Relaxed structures from a DFT study of the etch step (*O)3SiF + HF(g) + H2O(g) → (*O)2SiF2 + *OH + H2O(g) (HF breaking the Si-O back bond, with H2O as the proton's relay) on amorphous SiO2 with 4.1 OH per nm²

They can include metastable forms and reference structures, such as a clean host or a free molecule. Learned potentials proposed many of the starting structures, and made any amorphous part.

A slab (F2H14O60Si29), relaxed in r2SCAN+rVV10 with the first 34 atoms held:
105
Lattice="12.0481 0 0 -0.1842 12.0409 0 0 0 25" pbc="T T F"
H 6.495 8.504 6
H 1.397 2.37 6.221
H 5.891 4.253 6.189
H 11.44 11.547 6.235
O 0.269 11.591 6.618
O 0.771 2.226 6.933
O 8.161 3.645 7.092
H 10.633 4.226 7.212
Si 6.606 3.958 7.436
Si 6.571 8.685 7.449
Si 0.771 0.764 7.654
O 7.192 10.182 7.744
H 2.94 4.14 7.884
Si 9.444 3.98 8.027
O 5.941 2.668 8.148
O 7.549 7.546 8.092
O 5.076 8.57 8.086
O 2.237 0.405 8.21
O 6.488 5.182 8.481
O 9.145 0.083 8.704
O 11.695 0.874 8.784
O 9.067 5.368 8.81
O 3.884 10.753 8.875
O 9.703 2.679 8.951
Si 7.654 6.183 8.968
Si 7.948 10.878 9.001
Si 3.326 0.06 9.347
Si 10.2 1.178 9.301
Si 4.285 9.267 9.312
O 8.806 9.659 9.647
O 2.968 8.441 9.835
O 6.863 11.426 10.101
O 5.329 9.28 10.562
O 2.308 11.819 10.685
Si 3.015 4.295 9.33
O 3.006 5.891 9.458
O 4.472 1.165 9.661
Si 5.364 2.516 9.67
O 4.389 3.752 9.987
O 1.814 3.583 10.156
O 7.32 6.422 10.533
Si 2.846 7.019 10.573
O 6.521 2.619 10.827
O 10.33 1.084 10.903
Si 9.208 9.468 11.21
O 1.405 6.782 11.28
O 11.732 3.258 11.537
O 10.696 9.985 11.483
O 4.137 7.023 11.57
Si 1.3 3.303 11.67
O 9.002 7.959 11.715
Si 7.106 11.476 11.702
O 9.043 3.171 11.767
Si 10.455 2.352 11.915
Si 4.958 8.398 11.909
Si 7.613 2.437 12.014
Si 7.655 7.084 11.963
Si 2.01 0.275 12.146
O 7.928 0.855 12.094
O 8.194 10.365 12.097
O 1.953 1.909 12.222
O 0.331 11.783 12.371
O 6.408 8.002 12.485
O 1.687 4.566 12.643
Si 1.166 6.116 12.748
O 5.855 11.27 12.705
O 3.96 9.245 12.849
Si 11.428 10.564 12.803
O 7.935 6.042 13.156
O 11.705 6.13 13.349
O 2.765 11.611 13.268
O 10.716 1.823 13.404
O 0.235 9.313 13.355
O 7.178 2.777 13.554
O 1.956 7.165 13.719
O 10.337 11.21 13.842
Si 3.358 10.259 13.96
Si 5.957 11.221 14.35
Si 1.156 8.443 14.375
H 8.03 10.362 14.443
Si 10.388 0.672 14.493
Si 8.215 6.433 14.728
Si 7.441 1.782 14.82
O 9.698 7.081 14.805
O 7.157 10.238 14.837
O 6.278 0.688 14.895
O 8.843 0.999 14.921
Si 11.21 6.543 14.871
O 2.276 9.484 14.887
O 4.577 10.659 14.933
H 7.057 8.358 15.128
O 7.103 7.413 15.338
O 0.127 7.753 15.417
O 8.239 5.07 15.613
O 11.391 0.689 15.731
H 7.405 4.611 15.746
O 11.201 5.283 15.863
H 11.918 4.668 16.047
F 7.275 2.665 16.129
H 11.622 1.513 16.202
H 9.365 4.279 16.887
F 11.885 2.953 17.001
H 10.949 3.225 17.282
H 8.985 2.962 17.601
O 9.656 3.651 17.578

A slab (F2H14O60Si29), relaxed in r2SCAN+rVV10 with the first 34 atoms held:
105
Lattice="12.0481 0 0 -0.1842 12.0409 0 0 0 25" pbc="T T F"
H 6.495 8.504 6
H 1.397 2.37 6.221
H 5.891 4.253 6.189
H 11.44 11.547 6.235
O 0.269 11.591 6.618
O 0.771 2.226 6.933
O 8.161 3.645 7.092
H 10.633 4.226 7.212
Si 6.606 3.958 7.436
Si 6.571 8.685 7.449
Si 0.771 0.764 7.654
O 7.192 10.182 7.744
H 2.94 4.14 7.884
Si 9.444 3.98 8.027
O 5.941 2.668 8.148
O 7.549 7.546 8.092
O 5.076 8.57 8.086
O 2.237 0.405 8.21
O 6.488 5.182 8.481
O 9.145 0.083 8.704
O 11.695 0.874 8.784
O 9.067 5.368 8.81
O 3.884 10.753 8.875
O 9.703 2.679 8.951
Si 7.654 6.183 8.968
Si 7.948 10.878 9.001
Si 3.326 0.06 9.347
Si 10.2 1.178 9.301
Si 4.285 9.267 9.312
O 8.806 9.659 9.647
O 2.968 8.441 9.835
O 6.863 11.426 10.101
O 5.329 9.28 10.562
O 2.308 11.819 10.685
Si 3.014 4.295 9.328
O 3.016 5.892 9.444
O 4.473 1.164 9.661
Si 5.364 2.517 9.669
O 4.383 3.748 9.988
O 1.807 3.594 10.156
O 7.332 6.425 10.537
Si 2.854 7.015 10.562
O 6.522 2.631 10.82
O 10.325 1.081 10.904
Si 9.206 9.481 11.214
O 1.406 6.769 11.256
O 11.73 3.246 11.544
O 10.689 10.01 11.493
O 4.139 7.016 11.563
Si 1.298 3.297 11.668
O 9.009 7.971 11.724
Si 7.097 11.478 11.704
O 9.039 3.168 11.778
Si 10.448 2.343 11.923
Si 4.957 8.394 11.906
Si 7.603 2.442 12.015
Si 7.664 7.091 11.967
Si 2.016 0.274 12.147
O 7.912 0.861 12.085
O 8.19 10.373 12.1
O 1.964 1.911 12.22
O 0.335 11.791 12.375
O 6.406 7.998 12.484
O 1.677 4.561 12.648
Si 1.161 6.114 12.723
O 5.845 11.263 12.704
O 3.947 9.232 12.84
Si 11.422 10.585 12.816
O 7.957 6.057 13.165
O 11.69 6.121 13.312
O 2.767 11.604 13.269
O 10.711 1.821 13.414
O 0.215 9.318 13.361
O 7.146 2.786 13.546
O 1.935 7.164 13.701
O 10.361 11.238 13.873
Si 3.352 10.246 13.956
Si 1.14 8.44 14.368
Si 5.939 11.232 14.352
Si 10.339 0.698 14.522
H 8.047 10.481 14.55
Si 7.386 1.79 14.821
Si 8.191 6.417 14.751
O 6.209 0.707 14.877
O 8.769 0.97 14.865
Si 11.25 6.486 14.858
O 9.719 6.932 14.924
O 2.265 9.473 14.881
O 7.154 10.275 14.853
O 4.572 10.632 14.929
H 7.123 8.423 15.102
O 7.14 7.479 15.322
O 0.114 7.731 15.404
H 0.016 4.478 15.487
H 7.267 4.563 15.643
O 8.09 5.058 15.626
O 11.264 0.843 15.81
O 11.475 5.17 15.796
F 7.229 2.671 16.118
H 10.855 1.175 16.643
H 8.987 4.422 17.126
H 10.485 4.553 17.295
O 9.706 4.176 17.735
H 9.86 2.763 17.833
F 10.004 1.773 17.867

A slab (F2H14O60Si29), relaxed in r2SCAN+rVV10 with the first 34 atoms held:
105
Lattice="12.0481 0 0 -0.1842 12.0409 0 0 0 25" pbc="T T F"
H 6.495 8.504 6
H 1.397 2.37 6.221
H 5.891 4.253 6.189
H 11.44 11.547 6.235
O 0.269 11.591 6.618
O 0.771 2.226 6.933
O 8.161 3.645 7.092
H 10.633 4.226 7.212
Si 6.606 3.958 7.436
Si 6.571 8.685 7.449
Si 0.771 0.764 7.654
O 7.192 10.182 7.744
H 2.94 4.14 7.884
Si 9.444 3.98 8.027
O 5.941 2.668 8.148
O 7.549 7.546 8.092
O 5.076 8.57 8.086
O 2.237 0.405 8.21
O 6.488 5.182 8.481
O 9.145 0.083 8.704
O 11.695 0.874 8.784
O 9.067 5.368 8.81
O 3.884 10.753 8.875
O 9.703 2.679 8.951
Si 7.654 6.183 8.968
Si 7.948 10.878 9.001
Si 3.326 0.06 9.347
Si 10.2 1.178 9.301
Si 4.285 9.267 9.312
O 8.806 9.659 9.647
O 2.968 8.441 9.835
O 6.863 11.426 10.101
O 5.329 9.28 10.562
O 2.308 11.819 10.685
Si 3.02 4.298 9.329
O 3.058 5.894 9.464
O 4.474 1.158 9.654
Si 5.361 2.509 9.661
O 4.38 3.736 9.993
O 1.798 3.613 10.142
O 7.306 6.462 10.515
Si 2.846 7.022 10.567
O 6.536 2.61 10.781
O 10.336 1.094 10.902
O 1.382 6.789 11.221
Si 9.174 9.48 11.223
O 11.721 3.28 11.531
O 10.646 10.034 11.502
O 4.107 7.041 11.616
O 9.033 3.179 11.745
Si 1.288 3.326 11.657
O 8.996 7.969 11.748
Si 7.082 11.503 11.709
Si 10.445 2.369 11.91
Si 4.973 8.411 11.927
Si 7.603 2.445 11.985
Si 7.671 7.058 11.964
Si 1.99 0.298 12.131
O 7.95 0.867 12.074
O 8.129 10.346 12.108
O 1.953 1.935 12.199
O 0.296 11.841 12.337
O 6.396 7.92 12.527
O 1.665 4.606 12.616
Si 1.122 6.147 12.693
O 5.826 11.355 12.713
Si 11.39 10.639 12.803
O 4.005 9.269 12.886
O 8.006 5.89 13.008
O 11.65 6.189 13.263
O 2.716 11.609 13.256
O 10.721 1.846 13.401
O 0.209 9.397 13.356
O 7.074 2.82 13.472
H 4.33 5.866 13.497
O 1.897 7.217 13.656
O 10.318 11.281 13.858
Si 3.351 10.291 13.97
O 4.422 5.324 14.29
Si 1.115 8.487 14.345
H 7.868 10.228 14.277
Si 5.924 11.341 14.373
Si 10.284 0.737 14.491
Si 8.522 5.598 14.514
O 9.213 4.133 14.651
H 5.292 5.529 14.671
Si 7.364 1.929 14.811
Si 11.265 6.481 14.846
O 6.208 0.816 14.909
O 8.76 1.117 14.889
O 9.664 6.695 14.927
O 2.266 9.485 14.877
O 7.132 10.401 14.873
O 4.531 10.771 14.944
H 10.099 4.131 15.047
H 3.154 5.159 15.119
O 7.174 5.711 15.422
O 0.051 7.788 15.361
F 2.332 5.022 15.628
O 11.617 5.159 15.726
O 11.244 0.772 15.787
H 0.518 4.954 15.802
F 7.194 2.859 16.073
H 7.163 5.18 16.224
H 11.151 1.477 16.429

A slab (F2H14O60Si29), relaxed in r2SCAN+rVV10 with the first 34 atoms held:
105
Lattice="12.0481 0 0 -0.1842 12.0409 0 0 0 25" pbc="T T F"
H 6.495 8.504 6
H 1.397 2.37 6.221
H 5.891 4.253 6.189
H 11.44 11.547 6.235
O 0.269 11.591 6.618
O 0.771 2.226 6.933
O 8.161 3.645 7.092
H 10.633 4.226 7.212
Si 6.606 3.958 7.436
Si 6.571 8.685 7.449
Si 0.771 0.764 7.654
O 7.192 10.182 7.744
H 2.94 4.14 7.884
Si 9.444 3.98 8.027
O 5.941 2.668 8.148
O 7.549 7.546 8.092
O 5.076 8.57 8.086
O 2.237 0.405 8.21
O 6.488 5.182 8.481
O 9.145 0.083 8.704
O 11.695 0.874 8.784
O 9.067 5.368 8.81
O 3.884 10.753 8.875
O 9.703 2.679 8.951
Si 7.654 6.183 8.968
Si 7.948 10.878 9.001
Si 3.326 0.06 9.347
Si 10.2 1.178 9.301
Si 4.285 9.267 9.312
O 8.806 9.659 9.647
O 2.968 8.441 9.835
O 6.863 11.426 10.101
O 5.329 9.28 10.562
O 2.308 11.819 10.685
Si 3.007 4.289 9.332
O 2.963 5.884 9.47
O 4.469 1.17 9.664
Si 5.366 2.522 9.674
O 4.389 3.76 9.982
O 1.816 3.558 10.16
O 7.316 6.418 10.532
Si 2.843 7.022 10.578
O 6.519 2.634 10.833
O 10.341 1.082 10.901
Si 9.209 9.465 11.211
O 1.416 6.81 11.324
O 11.734 3.257 11.549
O 10.706 9.96 11.49
O 4.147 7.019 11.553
Si 1.302 3.291 11.675
O 9.005 7.953 11.704
Si 7.113 11.482 11.704
O 9.049 3.175 11.768
Si 10.455 2.349 11.913
Si 4.967 8.389 11.903
Si 7.615 2.442 12.019
Si 7.655 7.084 11.957
Si 2.015 0.265 12.148
O 7.943 0.864 12.054
O 8.206 10.373 12.098
O 1.948 1.897 12.236
O 0.342 11.756 12.368
O 6.423 8.022 12.473
O 1.689 4.56 12.642
O 5.872 11.296 12.727
Si 1.169 6.102 12.769
Si 11.456 10.528 12.801
O 3.969 9.223 12.863
O 7.92 6.053 13.161
O 0.274 9.276 13.346
O 2.767 11.593 13.271
O 10.722 1.798 13.398
O 11.71 6.151 13.362
O 7.203 2.763 13.561
O 1.983 7.12 13.775
O 10.397 11.167 13.873
Si 3.37 10.25 13.964
Si 1.166 8.419 14.398
Si 5.959 11.265 14.375
Si 10.365 0.639 14.463
O 4.703 6.382 14.511
H 3.797 6.719 14.481
H 8.053 10.492 14.573
Si 8.211 6.482 14.719
O 9.68 7.181 14.747
O 8.803 0.88 14.819
Si 7.457 1.788 14.842
O 6.253 0.726 14.935
Si 11.167 6.567 14.869
H 5.303 7.058 14.869
O 2.3 9.454 14.899
O 7.16 10.28 14.871
O 4.585 10.656 14.936
H 7.163 8.474 15.127
H 5.151 5.134 15.208
O 7.092 7.514 15.28
O 0.128 7.736 15.434
F 5.624 4.407 15.652
O 8.289 5.171 15.651
O 11.329 0.722 15.752
H 7.45 4.71 15.831
O 11.176 5.276 15.836
H 10.293 4.972 16.094
H 11.43 1.553 16.218
F 7.512 2.627 16.163

A slab (F2H12O59Si29), relaxed in r2SCAN+rVV10 with the first 34 atoms held:
102
Lattice="12.0481 0 0 -0.1842 12.0409 0 0 0 25" pbc="T T F"
H 6.495 8.504 6
H 1.397 2.37 6.221
H 5.891 4.253 6.189
H 11.44 11.547 6.235
O 0.269 11.591 6.618
O 0.771 2.226 6.933
O 8.161 3.645 7.092
H 10.633 4.226 7.212
Si 6.606 3.958 7.436
Si 6.571 8.685 7.449
Si 0.771 0.764 7.654
O 7.192 10.182 7.744
H 2.94 4.14 7.884
Si 9.444 3.98 8.027
O 5.941 2.668 8.148
O 7.549 7.546 8.092
O 5.076 8.57 8.086
O 2.237 0.405 8.21
O 6.488 5.182 8.481
O 9.145 0.083 8.704
O 11.695 0.874 8.784
O 9.067 5.368 8.81
O 3.884 10.753 8.875
O 9.703 2.679 8.951
Si 7.654 6.183 8.968
Si 7.948 10.878 9.001
Si 3.326 0.06 9.347
Si 10.2 1.178 9.301
Si 4.285 9.267 9.312
O 8.806 9.659 9.647
O 2.968 8.441 9.835
O 6.863 11.426 10.101
O 5.329 9.28 10.562
O 2.308 11.819 10.685
Si 2.953 4.265 9.352
O 2.969 5.864 9.49
Si 5.35 2.515 9.646
O 4.478 1.15 9.658
O 4.325 3.705 9.999
O 1.725 3.574 10.189
O 7.355 6.473 10.525
O 6.604 2.637 10.648
Si 2.865 7.019 10.584
O 10.263 1.035 10.905
Si 9.271 9.531 11.195
O 1.452 6.792 11.347
O 10.816 9.912 11.391
O 4.168 7.03 11.563
Si 1.287 3.241 11.727
Si 7.154 11.561 11.707
O 11.726 3.053 11.785
O 9.008 8.055 11.769
O 9.048 3.142 11.9
Si 4.993 8.397 11.912
Si 10.372 2.197 12.037
Si 7.512 2.569 11.992
Si 7.697 7.119 11.954
O 8.374 10.559 12.073
Si 2.065 0.27 12.157
O 7.763 0.981 12.181
O 2.046 1.894 12.251
O 0.375 11.778 12.338
O 6.438 7.998 12.5
O 1.684 4.522 12.67
Si 11.637 10.418 12.683
Si 1.214 6.077 12.784
O 5.973 11.171 12.754
O 4.024 9.229 12.897
O 8.037 6.031 13.075
O 0.585 9.213 13.08
O 6.698 3.243 13.19
O 2.812 11.597 13.28
O 11.739 6.138 13.352
O 10.424 1.489 13.486
O 2.037 7.043 13.824
H 7.2 3.65 13.918
O 10.643 10.862 13.897
Si 3.442 10.275 13.985
Si 1.283 8.415 14.317
H 7.968 9.801 14.268
Si 6.135 11.038 14.378
Si 10.717 0.319 14.551
Si 8.276 6.142 14.678
O 7.147 9.817 14.778
Si 11.288 6.548 14.884
O 9.716 6.858 14.932
O 2.358 9.473 14.909
O 4.66 10.732 14.947
O 6.882 0.359 15.054
O 8.239 4.576 15.106
O 0.045 0.73 15.304
O 0.094 7.897 15.296
H 7.054 7.918 15.339
O 7.134 6.961 15.459
O 9.489 0.234 15.601
O 11.547 5.339 15.928
H 0.366 0.171 16.013
H 8.311 4.279 16.015
H 0.369 4.947 16.007
Si 8.041 0.647 16.127
F 8.007 2.181 16.486
F 7.573 11.916 17.464

A slab (F2H12O59Si29), relaxed in r2SCAN+rVV10 with the first 34 atoms held:
102
Lattice="12.0481 0 0 -0.1842 12.0409 0 0 0 25" pbc="T T F"
H 6.495 8.504 6
H 1.397 2.37 6.221
H 5.891 4.253 6.189
H 11.44 11.547 6.235
O 0.269 11.591 6.618
O 0.771 2.226 6.933
O 8.161 3.645 7.092
H 10.633 4.226 7.212
Si 6.606 3.958 7.436
Si 6.571 8.685 7.449
Si 0.771 0.764 7.654
O 7.192 10.182 7.744
H 2.94 4.14 7.884
Si 9.444 3.98 8.027
O 5.941 2.668 8.148
O 7.549 7.546 8.092
O 5.076 8.57 8.086
O 2.237 0.405 8.21
O 6.488 5.182 8.481
O 9.145 0.083 8.704
O 11.695 0.874 8.784
O 9.067 5.368 8.81
O 3.884 10.753 8.875
O 9.703 2.679 8.951
Si 7.654 6.183 8.968
Si 7.948 10.878 9.001
Si 3.326 0.06 9.347
Si 10.2 1.178 9.301
Si 4.285 9.267 9.312
O 8.806 9.659 9.647
O 2.968 8.441 9.835
O 6.863 11.426 10.101
O 5.329 9.28 10.562
O 2.308 11.819 10.685
Si 2.939 4.265 9.352
O 2.957 5.865 9.495
Si 5.344 2.519 9.643
O 4.478 1.15 9.658
O 4.309 3.702 9.998
O 1.707 3.582 10.191
O 7.351 6.484 10.524
O 6.599 2.67 10.64
Si 2.861 7.021 10.586
O 10.255 1.035 10.904
Si 9.293 9.55 11.191
O 1.451 6.799 11.358
O 10.853 9.875 11.38
O 4.164 7.033 11.566
Si 1.272 3.242 11.73
Si 7.168 11.546 11.715
O 11.713 3.051 11.802
O 8.994 8.08 11.771
O 9.034 3.127 11.918
Si 7.696 7.141 11.948
Si 4.986 8.405 11.911
Si 10.361 2.184 12.048
Si 7.489 2.574 11.99
O 8.457 10.635 12.034
Si 2.061 0.274 12.152
O 7.689 0.988 12.191
O 2.04 1.899 12.247
O 0.375 11.775 12.318
O 6.419 7.981 12.523
O 1.676 4.523 12.675
Si 11.656 10.405 12.674
Si 1.218 6.08 12.792
O 6.034 11.062 12.776
O 4.011 9.228 12.899
O 8.056 6.035 13.056
O 0.623 9.21 13.072
O 6.676 3.28 13.177
O 2.809 11.607 13.277
O 11.743 6.147 13.369
O 10.409 1.462 13.489
O 2.047 7.035 13.839
H 7.2 3.616 13.923
O 10.688 10.843 13.903
Si 3.452 10.295 13.983
Si 1.305 8.424 14.318
Si 6.189 10.965 14.41
Si 10.75 0.296 14.55
Si 8.337 6.115 14.643
Si 11.314 6.563 14.902
O 2.377 9.479 14.917
O 7.22 9.851 14.926
O 4.668 10.749 14.936
O 6.956 0.311 15.024
O 9.733 6.85 14.967
H 7.085 8.894 14.978
O 8.266 4.553 15.076
O 0.097 0.739 15.255
O 0.114 7.911 15.303
H 6.32 6.686 15.406
O 7.215 7.038 15.398
O 9.567 0.229 15.649
H 8.517 4.208 15.935
O 11.57 5.352 15.948
H 0.443 0.186 15.958
H 0.385 4.939 16.009
Si 8.092 0.611 16.115
F 8.038 2.161 16.436
F 7.6 11.927 17.473

A slab (F2H12O59Si29), relaxed in r2SCAN+rVV10 with the first 34 atoms held:
102
Lattice="12.0481 0 0 -0.1842 12.0409 0 0 0 25" pbc="T T F"
H 6.495 8.504 6
H 1.397 2.37 6.221
H 5.891 4.253 6.189
H 11.44 11.547 6.235
O 0.269 11.591 6.618
O 0.771 2.226 6.933
O 8.161 3.645 7.092
H 10.633 4.226 7.212
Si 6.606 3.958 7.436
Si 6.571 8.685 7.449
Si 0.771 0.764 7.654
O 7.192 10.182 7.744
H 2.94 4.14 7.884
Si 9.444 3.98 8.027
O 5.941 2.668 8.148
O 7.549 7.546 8.092
O 5.076 8.57 8.086
O 2.237 0.405 8.21
O 6.488 5.182 8.481
O 9.145 0.083 8.704
O 11.695 0.874 8.784
O 9.067 5.368 8.81
O 3.884 10.753 8.875
O 9.703 2.679 8.951
Si 7.654 6.183 8.968
Si 7.948 10.878 9.001
Si 3.326 0.06 9.347
Si 10.2 1.178 9.301
Si 4.285 9.267 9.312
O 8.806 9.659 9.647
O 2.968 8.441 9.835
O 6.863 11.426 10.101
O 5.329 9.28 10.562
O 2.308 11.819 10.685
Si 2.957 4.269 9.352
O 2.974 5.867 9.49
Si 5.348 2.514 9.639
O 4.479 1.15 9.66
O 4.33 3.707 10.003
O 1.732 3.575 10.188
O 7.349 6.457 10.532
O 6.628 2.644 10.609
Si 2.859 7.02 10.587
O 10.255 1.022 10.905
Si 9.268 9.53 11.201
O 1.449 6.79 11.347
O 10.819 9.878 11.408
O 4.163 7.033 11.566
Si 1.29 3.249 11.727
Si 7.152 11.564 11.71
O 9.059 3.14 11.842
O 11.73 3.051 11.77
O 8.971 8.059 11.783
Si 4.974 8.408 11.914
Si 10.379 2.197 12.023
Si 7.525 2.581 11.956
Si 7.666 7.119 11.962
O 8.403 10.601 12.058
Si 2.06 0.27 12.157
O 7.692 1.001 12.218
O 2.04 1.897 12.253
O 0.368 11.776 12.323
O 6.414 8 12.51
O 1.675 4.53 12.67
Si 11.639 10.414 12.691
O 5.987 11.122 12.749
Si 1.213 6.09 12.797
O 4.004 9.245 12.886
O 7.945 6.004 13.101
O 0.598 9.228 13.103
O 6.782 3.328 13.178
H 6.943 4.283 13.191
O 11.738 6.178 13.349
O 2.81 11.609 13.282
O 10.403 1.51 13.481
O 2.053 7.058 13.815
O 10.636 10.88 13.891
Si 3.439 10.288 13.99
Si 1.306 8.423 14.334
Si 6.147 11.019 14.375
Si 10.723 0.33 14.544
H 8.04 9.829 14.483
Si 8.322 6.254 14.691
O 9.696 7.118 14.736
O 7.136 9.798 14.821
Si 11.24 6.645 14.853
O 2.38 9.477 14.923
O 4.67 10.732 14.94
O 6.894 0.359 15.001
O 0.085 0.584 15.291
O 0.125 7.908 15.316
H 6.946 7.924 15.291
O 8.685 4.828 15.361
H 8.074 4.091 15.451
O 7.122 6.986 15.461
O 9.49 0.297 15.596
H 0.259 1.424 15.719
O 11.408 5.442 15.916
H 10.603 4.921 16.034
Si 8.034 0.763 16.052
F 7.99 2.332 16.214
F 7.731 0.159 17.464
